Relaxed surfaces of CuBiSc2Mo6O24 (P21)

Miller indices refer to the conventional cell with roughly a = 9.3 Å, b = 9.7 Å, c = 13.2 Å, beta = 90.6°. A slab's termination, or an adsorbate's site, needn't be the most stable one. Unless it was free, the lattice is the bulk crystal's, which may come from another functional.

A (001) slab (2 Bi, 2 Cu, 12 Mo, 48 O and 4 Sc atoms), relaxed in r2SCAN with the first 34 atoms held:
68
Lattice="9.2613 0 0 0 9.6275 0 0 0 27.2658" pbc="T T F"
Mo 4.799 2.515 9.215
O 8.223 4.05 9.341
O 2.391 8.801 9.472
O 4.305 6.088 9.935
O 3.47 3.38 9.984
O 5.936 8.408 10.113
O 5.811 1.777 10.461
O 8.961 8.601 10.523
Sc 7.304 0.257 10.625
Sc 2.664 5.13 10.806
Mo 1.415 8.496 10.918
Mo 8.622 3.609 10.998
O 8.478 1.862 11.205
O 1.022 4.044 11.38
O 1.831 6.913 11.553
O 7.583 4.472 12.138
O 1.784 0.068 12.151
O 3.606 4.882 12.611
O 7.068 9.286 12.623
O 3.559 2.099 13.208
O 4.368 8.858 13.381
O 6.173 6.676 13.556
Mo 3.975 3.682 13.843
Mo 6.029 8.423 13.763
Sc 2.726 0.316 13.956
Sc 7.347 5.071 14.136
O 5.691 3.787 14.239
O 8.841 6.59 14.3
O 8.715 3.594 14.649
O 1.085 1.274 14.826
O 1.92 8.194 14.777
O 2.999 3.987 15.29
O 6.428 8.864 15.42
Mo 0.591 7.329 15.546
O 8.204 0.359 5.892
O 2.177 5.186 6.352
O 7.811 2.994 6.743
O 8.651 5.385 6.881
O 1.15 7.703 7.147
Mo 8.439 1.354 7.235
Mo 1.054 5.919 7.382
Bi 2.573 9.365 7.372
Cu 7.231 4.521 7.599
O 0.924 1.243 7.703
O 4.369 7.881 7.729
O 4.108 1.253 8.215
O 5.703 3.651 8.174
O 6.62 6.18 8.247
O 7.496 0.701 8.589
Mo 5.337 7.153 9.002
O 1.549 5.582 9.051
O 3.843 0.765 15.709
Mo 0.053 2.339 15.76
O 7.148 5.512 16.172
O 8.033 1.368 16.521
O 1.284 6.061 16.538
O 8.948 8.469 16.581
O 1.018 3.066 17.034
O 4.459 6.072 17.072
Cu 7.42 9.336 17.163
Mo 4.339 1.109 17.377
Bi 2.822 4.555 17.387
Mo 6.21 6.167 17.528
O 4.257 2.896 17.598
O 5.999 0.567 17.888
O 6.843 7.807 18.017
O 3.208 0.392 18.41
O 6.441 5.174 18.874

A (001) slab with H added as an adsorbate (2 Bi, 2 Cu, 1 H, 12 Mo, 48 O and 4 Sc atoms, net moment 1 μB), relaxed in r2SCAN with the first 20 atoms held:
69
Lattice="9.2613 0 0 0 9.6275 0 0 0 27.2658" pbc="T T F"
O 8.204 0.359 5.892
O 2.177 5.186 6.352
O 7.811 2.994 6.742
O 8.651 5.385 6.881
O 1.15 7.703 7.147
Mo 8.439 1.354 7.235
Mo 1.054 5.919 7.382
Bi 2.573 9.365 7.372
Cu 7.231 4.521 7.599
O 0.924 1.243 7.703
O 4.369 7.881 7.729
O 4.108 1.253 8.215
O 5.703 3.651 8.174
O 6.62 6.18 8.247
O 7.496 0.701 8.589
Mo 5.337 7.153 9.002
O 1.549 5.582 9.051
Mo 4.799 2.515 9.215
O 8.223 4.05 9.341
O 2.391 8.801 9.472
O 3.485 3.39 9.982
O 4.29 6.134 9.976
O 5.998 8.394 10.059
O 5.791 1.797 10.483
O 8.95 8.597 10.51
Sc 7.3 0.279 10.627
Sc 2.626 5.137 10.757
Mo 1.393 8.509 10.933
Mo 8.607 3.601 10.985
O 8.529 1.839 11.15
O 0.999 4.076 11.385
O 1.805 6.919 11.541
O 7.516 4.406 12.134
O 1.724 0.064 12.181
O 3.576 4.798 12.577
O 6.98 9.335 12.58
O 4.201 8.894 13.24
O 6.06 6.653 13.412
Mo 5.867 8.412 13.614
O 3.297 2.178 13.676
Mo 3.857 3.81 13.99
Sc 2.618 0.225 14.094
Sc 7.239 5.11 14.068
O 5.578 3.801 14.329
O 8.836 6.42 14.256
O 8.544 3.5 14.737
O 0.754 1.093 14.762
O 1.797 8.083 14.766
O 6.17 8.821 15.26
O 2.925 4.512 15.354
Mo 0.466 7.241 15.552
Mo 9.178 2.244 15.749
O 3.441 0.467 15.945
O 6.979 5.542 16.072
O 8.724 8.423 16.388
O 7.757 1.409 16.716
O 1.105 6.096 16.731
O 1.035 2.925 16.871
H 7.111 1.945 17.207
Cu 7.108 9.106 17.162
O 4.156 2.919 17.332
O 4.378 6.012 17.375
Mo 4.041 1.113 17.497
Bi 2.743 4.622 17.486
Mo 6.187 5.948 17.617
O 5.652 0.455 17.906
O 6.783 7.522 18.176
O 2.931 0.74 18.723
O 6.582 4.753 18.758

A (001) slab with H added as an adsorbate (2 Bi, 2 Cu, 1 H, 12 Mo, 48 O and 4 Sc atoms, net moment 1 μB), relaxed in r2SCAN with the first 20 atoms held:
69
Lattice="9.2613 0 0 0 9.6275 0 0 0 27.2658" pbc="T T F"
O 8.204 0.359 5.892
O 2.177 5.186 6.352
O 7.811 2.994 6.742
O 8.651 5.385 6.881
O 1.15 7.703 7.147
Mo 8.439 1.354 7.235
Mo 1.054 5.919 7.382
Bi 2.573 9.365 7.372
Cu 7.231 4.521 7.599
O 0.924 1.243 7.703
O 4.369 7.881 7.729
O 4.108 1.253 8.215
O 5.703 3.651 8.174
O 6.62 6.18 8.247
O 7.496 0.701 8.589
Mo 5.337 7.153 9.002
O 1.549 5.582 9.051
Mo 4.799 2.515 9.215
O 8.223 4.05 9.341
O 2.391 8.801 9.472
O 3.495 3.397 9.995
O 4.29 6.134 9.976
O 5.995 8.394 10.059
O 5.798 1.8 10.478
O 8.943 8.598 10.507
Sc 7.292 0.271 10.64
Sc 2.627 5.148 10.755
Mo 1.386 8.515 10.931
Mo 8.621 3.586 10.974
O 8.545 1.826 11.133
O 1.008 4.067 11.379
O 1.792 6.923 11.538
O 7.519 4.387 12.118
O 1.712 0.07 12.179
O 3.552 4.888 12.606
O 6.951 9.336 12.593
O 6.03 6.629 13.346
O 4.182 8.873 13.271
O 3.432 2.168 13.381
Mo 5.847 8.378 13.613
Mo 3.869 3.774 13.912
Sc 7.26 5.109 14.006
Sc 2.631 0.329 14.068
O 8.756 6.583 14.168
O 5.577 3.842 14.302
O 0.914 1.326 14.766
O 8.519 3.647 14.842
O 1.792 8.195 14.792
O 2.871 4.236 15.342
O 6.158 8.697 15.282
Mo 0.432 7.314 15.482
O 3.603 0.808 15.834
Mo 9.206 2.346 15.814
O 6.881 5.674 16.033
O 8.727 8.426 16.43
O 7.928 1.407 16.551
O 1.019 6.044 16.565
O 0.995 3.015 17.108
O 4.274 6.226 17.052
Cu 7.173 9.313 17.084
Bi 2.528 4.583 17.41
Mo 4.115 1.223 17.492
Mo 5.977 6.132 17.452
O 4.174 3.054 17.68
O 5.711 0.563 17.88
O 6.605 7.642 18.042
H 5.611 3.987 18.517
O 2.985 0.598 18.588
O 6.128 4.797 18.732

A (001) slab (2 Bi, 2 Cu, 12 Mo, 48 O and 4 Sc atoms), relaxed in r2SCAN with the first 20 atoms held:
68
Lattice="9.2613 0 0 0 9.6275 0 0 0 27.2658" pbc="T T F"
O 8.204 0.359 5.892
O 2.177 5.186 6.352
O 7.811 2.994 6.742
O 8.651 5.385 6.881
O 1.15 7.703 7.147
Mo 8.439 1.354 7.235
Mo 1.054 5.919 7.382
Bi 2.573 9.365 7.372
Cu 7.231 4.521 7.599
O 0.924 1.243 7.703
O 4.369 7.881 7.729
O 4.108 1.253 8.215
O 5.703 3.651 8.174
O 6.62 6.18 8.247
O 7.496 0.701 8.589
Mo 5.337 7.153 9.002
O 1.549 5.582 9.051
Mo 4.799 2.515 9.215
O 8.223 4.05 9.341
O 2.391 8.801 9.472
O 3.483 3.389 9.98
O 4.288 6.134 9.973
O 5.997 8.394 10.06
O 5.793 1.799 10.483
O 8.952 8.598 10.513
Sc 7.296 0.278 10.633
Sc 2.627 5.138 10.747
Mo 1.394 8.51 10.934
Mo 8.614 3.595 10.983
O 8.538 1.833 11.139
O 1.005 4.072 11.382
O 1.801 6.918 11.541
O 7.529 4.391 12.144
O 1.727 0.065 12.184
O 3.602 4.817 12.555
O 6.97 9.337 12.582
O 4.194 8.834 13.247
O 6.095 6.621 13.351
O 3.425 2.165 13.582
Mo 5.872 8.367 13.595
Mo 3.861 3.82 13.961
Sc 2.651 0.269 14.063
Sc 7.274 5.085 14.08
O 8.813 6.528 14.269
O 5.558 3.894 14.386
O 0.935 1.245 14.803
O 8.52 3.545 14.786
O 1.777 8.158 14.815
O 2.808 4.444 15.283
O 6.184 8.712 15.253
Mo 0.437 7.321 15.571
Mo 9.202 2.283 15.806
O 3.623 0.495 15.888
O 6.996 5.665 16.082
O 8.717 8.498 16.483
O 7.886 1.348 16.571
O 1.074 6.133 16.697
O 0.978 3.007 17.025
O 4.31 6.151 17.131
Cu 7.237 9.356 17.14
O 4.196 2.988 17.222
Mo 4.205 1.193 17.409
Bi 2.693 4.626 17.403
Mo 6.08 6.223 17.49
O 5.847 0.597 17.903
O 6.686 7.861 18.013
O 3.115 0.798 18.639
O 6.382 5.182 18.786
